Relaxed point defects in Nb2Si (Pnma)

Each is one defect in a periodic cell, named by the atoms that it adds and removes. Nearby atoms may have rearranged, and its site needn't be the most stable one. Unless it was free, the lattice is the bulk crystal's, which may come from another functional.

One Nb vacancy (Nb31Si16), relaxed in r2SCAN:
47
Lattice="-6.7557 -7.0082 0 6.7557 -7.0082 0 6.7557 0 8.3624" pbc="T T T"
Nb 0.96 -9.607 0.513
Nb 0.953 -6.132 0.53
Nb 0.96 -2.658 0.513
Si -1.696 -9.635 1.154
Si 5.059 -9.638 1.154
Si -1.71 -6.132 1.153
Si 5.126 -6.132 1.179
Nb 3.093 -11.378 1.397
Nb -3.662 -7.895 1.397
Nb 3.091 -7.866 1.437
Nb 3.091 -4.398 1.437
Si 1.656 -13.14 2.849
Nb -0.291 -7.874 2.755
Nb 6.445 -7.905 2.782
Nb -0.291 -4.39 2.755
Nb 6.445 -4.359 2.782
Si 1.686 -9.628 3.005
Si 1.689 -6.132 3.03
Si 1.686 -2.636 3.005
Nb 4.319 -9.647 3.655
Nb -2.449 -6.132 3.651
Nb 4.325 -6.132 3.654
Nb 4.319 -2.618 3.655
Nb 2.439 -11.416 4.683
Nb 2.447 -7.888 4.743
Nb 9.195 -7.857 4.683
Nb 2.447 -4.377 4.743
Si 5.108 -7.898 5.341
Si 5.108 -4.367 5.341
Si 5.073 -11.384 5.382
Si 5.073 -0.881 5.382
Nb 0.321 -9.623 5.617
Nb 7.077 -9.65 5.617
Nb 0.287 -6.132 5.638
Nb 7.076 -6.132 5.605
Nb 3.68 -9.62 6.938
Nb 3.756 -6.132 6.898
Nb 3.68 -2.644 6.938
Nb 10.468 -6.132 6.961
Si 8.487 -7.879 7.173
Si 8.487 -4.386 7.173
Si 1.703 -7.724 7.333
Si 1.703 -4.54 7.333
Nb 5.854 -7.883 7.834
Nb 5.854 -4.381 7.834
Nb 5.885 -11.406 7.862
Nb 5.885 -0.858 7.862

One Si vacancy (Nb32Si15), relaxed in r2SCAN:
47
Lattice="-6.7557 -7.0082 0 6.7557 -7.0082 0 6.7557 0 8.3624" pbc="T T T"
Nb 0.926 -13.14 0.507
Nb 0.917 -9.633 0.527
Nb 0.917 -2.631 0.527
Nb 0.868 -6.132 0.564
Si 5.049 -9.656 1.198
Si -1.707 -9.617 1.198
Si 5.052 -6.132 1.171
Nb 3.048 -11.371 1.394
Nb -3.707 -7.901 1.394
Nb 3.072 -7.874 1.426
Nb 3.072 -4.39 1.426
Nb -0.233 -7.939 2.819
Nb 6.455 -7.872 2.763
Nb 6.455 -4.392 2.763
Nb -0.233 -4.325 2.819
Si 1.715 -13.14 2.972
Si 1.7 -9.667 3.008
Si 1.666 -6.132 3.027
Si 1.7 -2.597 3.008
Nb -2.36 -6.132 3.499
Nb 4.322 -9.625 3.665
Nb 4.309 -6.132 3.657
Nb 4.322 -2.639 3.665
Nb 2.468 -11.421 4.701
Nb 2.446 -7.895 4.706
Nb 9.223 -7.852 4.701
Nb 2.446 -4.369 4.706
Si 5.087 -11.421 5.316
Si 5.087 -0.843 5.316
Si 5.08 -7.885 5.382
Si 5.08 -4.379 5.382
Nb 7.047 -9.623 5.606
Nb 0.308 -6.132 5.611
Nb 7.041 -6.132 5.614
Nb 7.047 -2.641 5.606
Nb 3.67 -9.649 6.925
Nb 3.651 -6.132 6.879
Nb 10.432 -6.132 6.919
Nb 3.67 -2.616 6.925
Si 1.69 -7.898 7.188
Si 8.411 -7.862 7.198
Si 1.69 -4.367 7.188
Si 8.411 -4.402 7.198
Nb 5.801 -11.38 7.831
Nb 5.801 -0.884 7.831
Nb 5.747 -7.813 7.909
Nb 5.747 -4.451 7.909
